Relaxed structures from a DFT study of N at the coincidence interface of Cu(111) with Ta-terminated WC-type TaN(0001)

They can include metastable forms and reference structures, such as a clean host or a free molecule. Learned potentials proposed many of the starting structures, and made any amorphous part.

A slab (Cu84N28Ta36), relaxed in r2SCAN with the first 30 atoms held:
148
Lattice="7.5849 4.3791 0 -7.5849 4.3791 0 0 0 36.35" pbc="T T F"
N 2.486 1.462 13.709
N -0.051 2.927 13.709
N 5.006 2.927 13.709
N -2.579 4.377 13.709
N 2.478 4.377 13.709
N 7.534 4.377 13.709
N -0.042 5.842 13.709
N 5.014 5.842 13.709
N 2.478 7.306 13.709
Ta -0.865 1.463 15.178
Ta -3.431 2.9 15.178
Ta 1.625 2.899 15.178
Ta -5.961 4.404 15.178
Ta -0.904 4.404 15.178
Ta 4.153 4.404 15.178
Ta -3.393 5.842 15.178
Ta 1.663 5.842 15.178
Ta -0.903 7.279 15.178
Cu -1.906 1.466 17.493
Cu 0.795 1.462 17.453
Cu -5.442 3.501 17.493
Cu -0.385 3.501 17.493
Cu 4.671 3.501 17.493
Cu -2.908 3.8 17.493
Cu 2.148 3.8 17.493
Cu -4.435 5.845 17.493
Cu -1.733 5.841 17.453
Cu 0.622 5.845 17.493
Cu 3.323 5.841 17.453
Cu -0.38 8.179 17.493
N 2.48 7.301 5.319
Ta -5.939 4.367 6.45
Ta -0.892 1.46 6.504
Ta -3.435 2.922 6.45
Ta 1.641 2.922 6.504
Ta -0.892 4.384 6.504
Ta 4.175 4.367 6.519
Ta -3.411 5.856 6.52
Ta 1.646 5.856 6.45
Ta -0.907 7.301 6.52
N 2.478 1.466 7.974
N -0.048 2.922 7.97
N 5.009 2.922 7.968
N -2.572 4.382 7.974
N 2.478 4.378 7.974
N 7.535 4.386 7.974
N -0.05 5.838 7.974
N 5.013 5.842 7.974
N 2.48 7.301 7.978
Ta -0.891 1.462 9.387
Ta -3.417 2.922 9.383
Ta 1.638 2.922 9.387
Ta -5.948 4.384 9.383
Ta -0.891 4.382 9.387
Ta 4.164 4.385 9.389
Ta -3.421 5.839 9.389
Ta 1.637 5.84 9.383
Ta -0.887 7.301 9.389
N 2.48 1.461 10.838
N -0.048 2.922 10.841
N 5.009 2.922 10.839
N -2.577 4.38 10.838
N 2.479 4.383 10.838
N 7.538 4.382 10.838
N -0.046 5.841 10.838
N 5.008 5.843 10.838
N 2.48 7.301 10.836
Ta -0.891 1.462 12.284
Ta -3.419 2.922 12.283
Ta 1.638 2.922 12.284
Ta -5.947 4.381 12.283
Ta -0.89 4.381 12.284
Ta 4.166 4.381 12.284
Ta -3.419 5.841 12.284
Ta 1.638 5.842 12.283
Ta -0.89 7.301 12.284
Cu -0.481 0.769 19.571
Cu -4.22 2.915 19.571
Cu -1.731 2.922 19.564
Cu 0.837 2.915 19.571
Cu 3.325 2.922 19.564
Cu -5.548 5.08 19.571
Cu -3.01 5.148 19.571
Cu -0.491 5.08 19.571
Cu 2.047 5.148 19.571
Cu 4.565 5.08 19.571
Cu -1.691 7.294 19.571
Cu 0.797 7.301 19.563
Cu -2.99 2.184 21.637
Cu -0.463 2.198 21.637
Cu 2.067 2.184 21.637
Cu -6.795 4.379 21.637
Cu -4.259 4.381 21.633
Cu -1.739 4.379 21.637
Cu 0.797 4.381 21.633
Cu 3.318 4.378 21.637
Cu 5.854 4.381 21.633
Cu -2.991 6.577 21.636
Cu -0.462 6.564 21.637
Cu 2.066 6.577 21.636
Cu -1.728 1.461 23.701
Cu 0.799 1.461 23.7
Cu -2.995 3.65 23.701
Cu 2.062 3.65 23.702
Cu -5.522 3.652 23.702
Cu -0.465 3.652 23.702
Cu 4.591 3.652 23.702
Cu -4.256 5.84 23.701
Cu -1.73 5.84 23.7
Cu 0.8 5.84 23.701
Cu 3.327 5.84 23.7
Cu -0.467 8.029 23.701
Cu -0.463 0.733 25.766
Cu -4.256 2.922 25.766
Cu -1.727 2.922 25.766
Cu 0.801 2.922 25.767
Cu 3.329 2.922 25.766
Cu -5.52 5.112 25.766
Cu -2.991 5.112 25.766
Cu -0.463 5.112 25.766
Cu 2.065 5.112 25.766
Cu 4.593 5.112 25.766
Cu -1.728 7.301 25.766
Cu 0.801 7.301 25.766
Cu -2.988 2.195 27.826
Cu -0.459 2.195 27.826
Cu 2.069 2.195 27.826
Cu -6.78 4.384 27.825
Cu -4.252 4.385 27.825
Cu -1.724 4.384 27.825
Cu 0.805 4.385 27.825
Cu 3.333 4.384 27.825
Cu 5.861 4.385 27.825
Cu -2.987 6.574 27.826
Cu -0.46 6.574 27.826
Cu 2.069 6.574 27.826
Cu -1.724 1.466 29.866
Cu 0.805 1.466 29.867
Cu -5.516 3.655 29.866
Cu -2.988 3.655 29.866
Cu -0.459 3.655 29.866
Cu 2.068 3.655 29.866
Cu 4.597 3.655 29.866
Cu -4.252 5.845 29.866
Cu -1.724 5.845 29.867
Cu 0.805 5.845 29.866
Cu 3.333 5.845 29.867
Cu -0.46 8.035 29.866

A slab (Cu84N28Ta36), relaxed in r2SCAN with the first 30 atoms held:
148
Lattice="7.5849 4.3791 0 -7.5849 4.3791 0 0 0 36.35" pbc="T T F"
N 2.486 1.462 13.709
N -0.051 2.927 13.709
N 5.006 2.927 13.709
N -2.579 4.377 13.709
N 2.478 4.377 13.709
N 7.534 4.377 13.709
N -0.042 5.842 13.709
N 5.014 5.842 13.709
N 2.478 7.306 13.709
Ta -0.865 1.463 15.178
Ta -3.431 2.9 15.178
Ta 1.625 2.899 15.178
Ta -5.961 4.404 15.178
Ta -0.904 4.404 15.178
Ta 4.153 4.404 15.178
Ta -3.393 5.842 15.178
Ta 1.663 5.842 15.178
Ta -0.903 7.279 15.178
Cu -1.906 1.466 17.493
Cu 0.795 1.462 17.453
Cu -5.442 3.501 17.493
Cu -0.385 3.501 17.493
Cu 4.671 3.501 17.493
Cu -2.908 3.8 17.493
Cu 2.148 3.8 17.493
Cu -4.435 5.845 17.493
Cu -1.733 5.841 17.453
Cu 0.622 5.845 17.493
Cu 3.323 5.841 17.453
Cu -0.38 8.179 17.493
N -1.441 2.922 5.434
Ta -0.945 1.348 6.444
Ta -3.464 2.922 6.433
Ta -0.944 4.496 6.445
Ta 1.658 2.922 6.503
Ta 4.118 4.343 6.526
Ta -5.957 4.379 6.508
Ta 1.629 5.844 6.509
Ta -3.467 5.881 6.525
Ta -0.917 7.301 6.517
N 2.472 1.464 7.983
N -0.042 2.922 7.956
N 5.004 2.922 7.989
N -2.583 4.395 7.951
N 2.472 4.38 7.983
N 5.002 5.828 7.951
N -0.024 5.864 7.991
N 2.486 7.301 7.951
N -0.024 8.739 7.991
Ta -0.889 1.462 9.371
Ta -3.416 2.922 9.37
Ta 1.625 2.922 9.389
Ta -5.944 4.382 9.394
Ta -0.888 4.382 9.371
Ta 4.165 4.382 9.398
Ta -3.42 5.841 9.398
Ta 1.641 5.842 9.394
Ta -0.885 7.301 9.398
N 2.478 1.463 10.842
N -0.052 2.922 10.828
N 5.008 2.922 10.844
N -2.575 4.378 10.83
N 2.478 4.381 10.842
N 7.537 4.383 10.838
N -0.047 5.84 10.838
N 5.01 5.845 10.83
N 2.485 7.301 10.834
Ta -0.892 1.463 12.28
Ta -3.418 2.922 12.28
Ta 1.637 2.922 12.285
Ta -5.946 4.381 12.286
Ta -0.891 4.381 12.28
Ta 4.166 4.382 12.286
Ta -3.419 5.841 12.286
Ta 1.638 5.841 12.286
Ta -0.89 7.301 12.287
Cu -0.482 0.773 19.571
Cu -4.22 2.919 19.571
Cu -1.732 2.925 19.564
Cu 0.837 2.919 19.571
Cu 3.325 2.925 19.564
Cu -5.549 5.083 19.572
Cu -0.492 5.083 19.572
Cu 4.565 5.083 19.572
Cu -3.01 5.152 19.571
Cu 2.046 5.152 19.571
Cu -1.692 7.298 19.571
Cu 0.797 7.304 19.564
Cu -2.991 2.19 21.637
Cu -0.463 2.204 21.637
Cu 2.066 2.19 21.637
Cu -6.796 4.384 21.638
Cu -4.26 4.387 21.633
Cu -1.74 4.384 21.638
Cu 0.797 4.387 21.633
Cu 3.317 4.384 21.638
Cu 5.853 4.387 21.633
Cu -2.992 6.583 21.637
Cu -0.462 6.57 21.637
Cu 2.065 6.583 21.637
Cu -1.729 1.468 23.701
Cu 0.798 1.469 23.7
Cu -5.523 3.66 23.703
Cu -2.996 3.658 23.702
Cu -0.467 3.66 23.703
Cu 2.06 3.658 23.702
Cu 4.59 3.66 23.703
Cu -4.258 5.847 23.701
Cu -1.731 5.848 23.7
Cu 0.799 5.848 23.701
Cu 3.326 5.848 23.7
Cu -0.468 8.037 23.702
Cu -0.465 0.741 25.767
Cu -4.257 2.931 25.767
Cu -1.729 2.931 25.767
Cu 0.799 2.931 25.767
Cu 3.328 2.931 25.767
Cu -5.522 5.121 25.767
Cu -2.993 5.121 25.767
Cu -0.465 5.121 25.767
Cu 2.064 5.121 25.767
Cu 4.592 5.121 25.767
Cu -1.729 7.31 25.767
Cu 0.799 7.31 25.767
Cu -2.99 2.205 27.826
Cu -0.461 2.204 27.826
Cu 2.067 2.205 27.826
Cu -6.782 4.394 27.826
Cu -4.254 4.394 27.826
Cu -1.725 4.394 27.826
Cu 0.803 4.394 27.826
Cu 3.331 4.394 27.826
Cu 5.859 4.394 27.826
Cu -2.989 6.583 27.826
Cu -0.461 6.584 27.826
Cu 2.067 6.583 27.826
Cu -1.726 1.475 29.867
Cu 0.802 1.475 29.868
Cu -5.518 3.665 29.867
Cu -2.991 3.665 29.867
Cu -0.462 3.665 29.867
Cu 2.066 3.665 29.867
Cu 4.595 3.665 29.867
Cu -4.254 5.854 29.867
Cu -1.726 5.854 29.868
Cu 0.802 5.854 29.867
Cu 3.331 5.854 29.868
Cu -0.462 8.044 29.867

A slab (Cu84N28Ta36), relaxed in r2SCAN with the first 30 atoms held:
148
Lattice="7.5849 4.3791 0 -7.5849 4.3791 0 0 0 36.35" pbc="T T F"
N 2.486 1.462 13.709
N -0.051 2.927 13.709
N 5.006 2.927 13.709
N -2.579 4.377 13.709
N 2.478 4.377 13.709
N 7.534 4.377 13.709
N -0.042 5.842 13.709
N 5.014 5.842 13.709
N 2.478 7.306 13.709
Ta -0.865 1.463 15.178
Ta -3.431 2.9 15.178
Ta 1.625 2.899 15.178
Ta -5.961 4.404 15.178
Ta -0.904 4.404 15.178
Ta 4.153 4.404 15.178
Ta -3.393 5.842 15.178
Ta 1.663 5.842 15.178
Ta -0.903 7.279 15.178
Cu -1.906 1.466 17.493
Cu 0.795 1.462 17.453
Cu -5.442 3.501 17.493
Cu -0.385 3.501 17.493
Cu 4.671 3.501 17.493
Cu -2.908 3.8 17.493
Cu 2.148 3.8 17.493
Cu -4.435 5.845 17.493
Cu -1.733 5.841 17.453
Cu 0.622 5.845 17.493
Cu 3.323 5.841 17.453
Cu -0.38 8.179 17.493
Ta -0.891 1.462 6.5
Ta -3.419 2.922 6.5
Ta 1.638 2.922 6.5
Ta -5.947 4.382 6.5
Ta -0.89 4.382 6.5
Ta 4.166 4.382 6.5
Ta -3.419 5.841 6.5
Ta 1.638 5.841 6.5
Ta -0.89 7.301 6.5
N 2.481 1.462 7.971
N -0.048 2.922 7.971
N 5.009 2.922 7.971
N -2.576 4.382 7.971
N 2.48 4.382 7.971
N 7.537 4.382 7.971
N -0.048 5.842 7.971
N 5.009 5.842 7.971
N 2.48 7.301 7.971
Ta -0.891 1.462 9.386
Ta -3.419 2.922 9.386
Ta 1.638 2.922 9.386
Ta -5.947 4.382 9.386
Ta -0.89 4.382 9.386
Ta 4.166 4.382 9.386
Ta -3.419 5.841 9.386
Ta 1.638 5.841 9.386
Ta -0.89 7.301 9.386
N 2.481 1.462 10.837
N -0.048 2.922 10.837
N 5.009 2.922 10.837
N -2.576 4.382 10.837
N 2.48 4.382 10.837
N 7.537 4.382 10.837
N -0.047 5.842 10.837
N 5.009 5.841 10.837
N 2.48 7.301 10.837
Ta -0.891 1.462 12.284
Ta -3.419 2.922 12.284
Ta 1.638 2.922 12.284
Ta -5.947 4.381 12.284
Ta -0.89 4.381 12.284
Ta 4.166 4.381 12.284
Ta -3.419 5.841 12.284
Ta 1.638 5.841 12.284
Ta -0.89 7.301 12.284
Cu -0.484 0.766 19.568
Cu -4.221 2.911 19.571
Cu -1.732 2.917 19.565
Cu 0.834 2.911 19.573
Cu 3.324 2.917 19.56
Cu -5.551 5.077 19.571
Cu -3.011 5.145 19.572
Cu -0.493 5.076 19.57
Cu 2.044 5.143 19.572
Cu 4.563 5.075 19.572
Cu -1.694 7.29 19.573
Cu 0.794 7.296 19.564
Cu -2.992 2.176 21.635
Cu -0.465 2.188 21.639
Cu 2.066 2.178 21.639
Cu -6.798 4.371 21.637
Cu -4.262 4.374 21.631
Cu -1.741 4.371 21.636
Cu 0.793 4.374 21.634
Cu 3.315 4.37 21.636
Cu 5.853 4.375 21.635
Cu -2.995 6.571 21.638
Cu -0.465 6.554 21.638
Cu 2.062 6.569 21.635
Cu -1.729 1.449 23.703
Cu 0.801 1.449 23.7
Cu -5.522 3.641 23.699
Cu -2.998 3.638 23.698
Cu -0.47 3.639 23.703
Cu 2.059 3.644 23.703
Cu 4.59 3.645 23.702
Cu -4.258 5.829 23.703
Cu -1.735 5.827 23.7
Cu 0.798 5.829 23.703
Cu 3.326 5.83 23.697
Cu -0.465 8.015 23.703
Cu -0.462 0.714 25.762
Cu -4.259 2.907 25.767
Cu -1.737 2.906 25.769
Cu 0.797 2.906 25.764
Cu 3.325 2.912 25.762
Cu -5.521 5.092 25.77
Cu -2.998 5.091 25.769
Cu -0.472 5.094 25.764
Cu 2.065 5.101 25.77
Cu 4.587 5.101 25.77
Cu -1.731 7.286 25.764
Cu 0.804 7.286 25.769
Cu -3.001 2.18 27.845
Cu -0.473 2.18 27.811
Cu 2.063 2.167 27.81
Cu -6.779 4.362 27.837
Cu -4.257 4.355 27.845
Cu -1.734 4.361 27.836
Cu 0.809 4.371 27.809
Cu 3.329 4.37 27.837
Cu 5.849 4.369 27.809
Cu -2.992 6.543 27.81
Cu -0.455 6.559 27.81
Cu 2.074 6.559 27.846
Cu 0.78 1.461 29.849
Cu -0.438 3.643 29.845
Cu 2.06 3.607 29.848
Cu 4.599 3.606 29.848
Cu -1.707 5.84 29.846
Cu -0.489 8.022 29.847
Cu -1.709 1.432 29.852
Cu -4.257 5.845 29.852
Cu 0.783 5.813 29.852
Cu -5.597 3.68 29.963
Cu -2.916 3.677 29.962
Cu 3.331 5.731 29.965
N -4.257 2.901 30.915

A slab (Cu84N28Ta36), relaxed in r2SCAN with the first 30 atoms held:
148
Lattice="7.5849 4.3791 0 -7.5849 4.3791 0 0 0 36.35" pbc="T T F"
N 2.486 1.462 13.709
N -0.051 2.927 13.709
N 5.006 2.927 13.709
N -2.579 4.377 13.709
N 2.478 4.377 13.709
N 7.534 4.377 13.709
N -0.042 5.842 13.709
N 5.014 5.842 13.709
N 2.478 7.306 13.709
Ta -0.865 1.463 15.178
Ta -3.431 2.9 15.178
Ta 1.625 2.899 15.178
Ta -5.961 4.404 15.178
Ta -0.904 4.404 15.178
Ta 4.153 4.404 15.178
Ta -3.393 5.842 15.178
Ta 1.663 5.842 15.178
Ta -0.903 7.279 15.178
Cu -1.906 1.466 17.493
Cu 0.795 1.462 17.453
Cu -5.442 3.501 17.493
Cu -0.385 3.501 17.493
Cu 4.671 3.501 17.493
Cu -2.908 3.8 17.493
Cu 2.148 3.8 17.493
Cu -4.435 5.845 17.493
Cu -1.733 5.841 17.453
Cu 0.622 5.845 17.493
Cu 3.323 5.841 17.453
Cu -0.38 8.179 17.493
Ta -0.89 1.462 6.5
Ta -3.419 2.922 6.5
Ta 1.638 2.922 6.5
Ta -5.947 4.382 6.5
Ta -0.89 4.382 6.5
Ta 4.166 4.382 6.5
Ta -3.419 5.841 6.5
Ta 1.638 5.841 6.5
Ta -0.89 7.301 6.5
N 2.481 1.462 7.971
N -0.048 2.922 7.971
N 5.009 2.922 7.971
N -2.576 4.382 7.971
N 2.48 4.382 7.971
N 7.537 4.382 7.971
N -0.048 5.842 7.971
N 5.009 5.842 7.971
N 2.481 7.301 7.971
Ta -0.89 1.462 9.386
Ta -3.419 2.922 9.386
Ta 1.638 2.922 9.386
Ta -5.947 4.382 9.386
Ta -0.89 4.382 9.386
Ta 4.166 4.382 9.386
Ta -3.419 5.841 9.386
Ta 1.638 5.841 9.386
Ta -0.89 7.301 9.386
N 2.481 1.462 10.837
N -0.048 2.922 10.837
N 5.009 2.922 10.837
N -2.576 4.382 10.837
N 2.48 4.381 10.837
N 7.537 4.381 10.837
N -0.047 5.842 10.837
N 5.009 5.841 10.837
N 2.48 7.301 10.837
Ta -0.891 1.462 12.284
Ta -3.419 2.922 12.284
Ta 1.638 2.922 12.284
Ta -5.947 4.381 12.284
Ta -0.89 4.381 12.284
Ta 4.166 4.381 12.284
Ta -3.419 5.841 12.284
Ta 1.638 5.841 12.284
Ta -0.89 7.301 12.284
Cu -0.482 0.77 19.571
Cu -4.219 2.917 19.57
Cu -1.731 2.923 19.564
Cu 0.835 2.917 19.571
Cu 3.325 2.922 19.564
Cu -5.548 5.081 19.571
Cu -3.011 5.149 19.57
Cu -0.492 5.082 19.573
Cu 2.046 5.149 19.572
Cu 4.564 5.08 19.571
Cu -1.691 7.296 19.572
Cu 0.797 7.302 19.565
Cu -2.991 2.187 21.636
Cu -0.463 2.199 21.64
Cu 2.066 2.186 21.636
Cu -6.796 4.381 21.636
Cu -4.26 4.383 21.634
Cu -1.74 4.381 21.636
Cu 0.797 4.383 21.634
Cu 3.317 4.38 21.641
Cu 5.853 4.383 21.634
Cu -2.992 6.579 21.635
Cu -0.463 6.566 21.639
Cu 2.066 6.579 21.635
Cu -1.728 1.464 23.7
Cu 0.802 1.462 23.703
Cu -5.52 3.655 23.703
Cu -2.995 3.653 23.703
Cu -0.466 3.656 23.701
Cu 2.062 3.652 23.701
Cu 4.592 3.653 23.701
Cu -4.255 5.842 23.702
Cu -1.731 5.842 23.702
Cu 0.802 5.844 23.7
Cu 3.328 5.846 23.703
Cu -0.464 8.033 23.701
Cu -0.462 0.734 25.764
Cu -4.257 2.928 25.777
Cu -1.728 2.924 25.765
Cu 0.802 2.923 25.763
Cu 3.329 2.924 25.765
Cu -5.517 5.112 25.776
Cu -2.994 5.112 25.777
Cu -0.465 5.113 25.764
Cu 2.065 5.115 25.764
Cu 4.593 5.116 25.763
Cu -1.73 7.303 25.764
Cu 0.801 7.303 25.766
Cu -2.982 2.204 27.832
Cu -0.45 2.189 27.816
Cu 2.079 2.198 27.832
Cu -6.776 4.374 27.834
Cu -1.73 4.375 27.833
Cu 0.803 4.386 27.805
Cu 3.332 4.398 27.815
Cu 5.86 4.385 27.805
Cu -3 6.576 27.833
Cu -0.473 6.569 27.816
Cu 2.061 6.585 27.834
Cu -4.253 4.386 27.854
Cu -1.693 1.447 29.845
Cu -0.428 3.638 29.845
Cu 2.067 3.693 29.845
Cu 4.598 3.692 29.845
Cu 0.773 5.828 29.844
Cu -0.49 8.017 29.844
Cu 0.795 1.472 29.86
Cu -1.717 5.849 29.86
Cu 3.333 5.834 29.86
Cu -5.604 3.605 29.98
Cu -2.895 3.598 29.977
Cu -4.256 5.956 29.978
N -4.244 4.391 30.896

A slab (Cu83N28Ta36), relaxed in r2SCAN with the first 30 atoms held:
147
Lattice="7.5849 4.3791 0 -7.5849 4.3791 0 0 0 36.35" pbc="T T F"
N 2.486 1.462 13.709
N -0.051 2.927 13.709
N 5.006 2.927 13.709
N -2.579 4.377 13.709
N 2.478 4.377 13.709
N 7.534 4.377 13.709
N -0.042 5.842 13.709
N 5.014 5.842 13.709
N 2.478 7.306 13.709
Ta -0.865 1.463 15.178
Ta -3.431 2.9 15.178
Ta 1.625 2.899 15.178
Ta -5.961 4.404 15.178
Ta -0.904 4.404 15.178
Ta 4.153 4.404 15.178
Ta -3.393 5.842 15.178
Ta 1.663 5.842 15.178
Ta -0.903 7.279 15.178
Cu -1.906 1.466 17.493
Cu 0.795 1.462 17.453
Cu -5.442 3.501 17.493
Cu -0.385 3.501 17.493
Cu 4.671 3.501 17.493
Cu -2.908 3.8 17.493
Cu 2.148 3.8 17.493
Cu -4.435 5.845 17.493
Cu -1.733 5.841 17.453
Cu 0.622 5.845 17.493
Cu 3.323 5.841 17.453
Cu -0.38 8.179 17.493
Ta -0.89 1.462 6.5
Ta -3.419 2.922 6.5
Ta 1.638 2.922 6.5
Ta -5.947 4.382 6.5
Ta -0.89 4.382 6.5
Ta 4.166 4.382 6.5
Ta -3.419 5.841 6.5
Ta 1.638 5.841 6.5
Ta -0.89 7.301 6.5
N 2.481 1.462 7.971
N -0.048 2.922 7.971
N 5.009 2.922 7.971
N -2.576 4.382 7.971
N 2.48 4.382 7.971
N 7.537 4.382 7.971
N -0.048 5.842 7.971
N 5.009 5.842 7.971
N 2.481 7.301 7.971
Ta -0.89 1.462 9.386
Ta -3.419 2.922 9.386
Ta 1.638 2.922 9.386
Ta -5.947 4.382 9.386
Ta -0.89 4.382 9.386
Ta 4.166 4.382 9.386
Ta -3.419 5.841 9.386
Ta 1.638 5.841 9.386
Ta -0.89 7.301 9.386
N 2.481 1.462 10.837
N -0.048 2.922 10.837
N 5.009 2.922 10.837
N -2.576 4.382 10.837
N 2.48 4.382 10.837
N 7.537 4.382 10.837
N -0.047 5.842 10.837
N 5.009 5.841 10.837
N 2.48 7.301 10.837
Ta -0.891 1.462 12.284
Ta -3.419 2.922 12.284
Ta 1.638 2.922 12.284
Ta -5.947 4.381 12.284
Ta -0.89 4.381 12.284
Ta 4.166 4.381 12.284
Ta -3.419 5.841 12.284
Ta 1.638 5.841 12.284
Ta -0.89 7.301 12.284
Cu -0.485 0.768 19.571
Cu -4.221 2.916 19.571
Cu -1.732 2.921 19.563
Cu 0.835 2.913 19.571
Cu 3.324 2.92 19.566
Cu -5.551 5.078 19.571
Cu -3.012 5.149 19.57
Cu -0.495 5.079 19.569
Cu 2.046 5.147 19.572
Cu 4.564 5.08 19.574
Cu -1.695 7.294 19.573
Cu 0.794 7.3 19.562
Cu -2.991 2.186 21.638
Cu -0.468 2.194 21.637
Cu 2.062 2.181 21.637
Cu -6.8 4.376 21.637
Cu -4.263 4.383 21.634
Cu -1.743 4.379 21.635
Cu 0.794 4.379 21.628
Cu 3.318 4.377 21.64
Cu 5.851 4.379 21.638
Cu -2.995 6.576 21.642
Cu -0.465 6.562 21.635
Cu 2.065 6.577 21.632
Cu -1.734 1.456 23.707
Cu 0.793 1.454 23.698
Cu -5.523 3.65 23.698
Cu -0.468 3.65 23.693
Cu 2.064 3.648 23.695
Cu -2.996 3.655 23.7
Cu 4.591 3.651 23.718
Cu -4.261 5.845 23.713
Cu -1.733 5.842 23.699
Cu 0.804 5.839 23.692
Cu 3.331 5.839 23.698
Cu -0.471 8.023 23.705
Cu 0.801 2.908 25.74
Cu -0.466 5.118 25.743
Cu -0.481 0.718 25.768
Cu -4.251 2.925 25.758
Cu -1.73 2.918 25.757
Cu 3.327 2.934 25.798
Cu -5.526 5.106 25.763
Cu -2.996 5.122 25.769
Cu 2.069 5.11 25.757
Cu 4.575 5.101 25.805
Cu -1.725 7.294 25.792
Cu 0.799 7.295 25.764
Cu 0.771 4.342 27.749
Cu -2.974 2.213 27.821
Cu -0.457 2.173 27.8
Cu 2.054 2.179 27.824
Cu -6.791 4.374 27.822
Cu -4.248 4.394 27.822
Cu -1.714 4.404 27.797
Cu -2.989 6.582 27.85
Cu 2.08 6.601 27.794
Cu 3.239 4.39 27.918
Cu 5.829 4.364 27.856
Cu -0.411 6.55 27.866
Cu 0.802 1.431 29.83
Cu -0.48 3.633 29.798
N 2.699 4.423 29.845
Cu 1.077 5.565 29.846
Cu -1.662 1.467 29.872
Cu -5.514 3.673 29.854
Cu 4.495 3.674 29.943
Cu -2.93 3.759 29.865
Cu -4.245 5.83 29.855
Cu -1.658 5.888 29.864
Cu -0.451 7.999 29.872
Cu 3.506 6.073 29.965
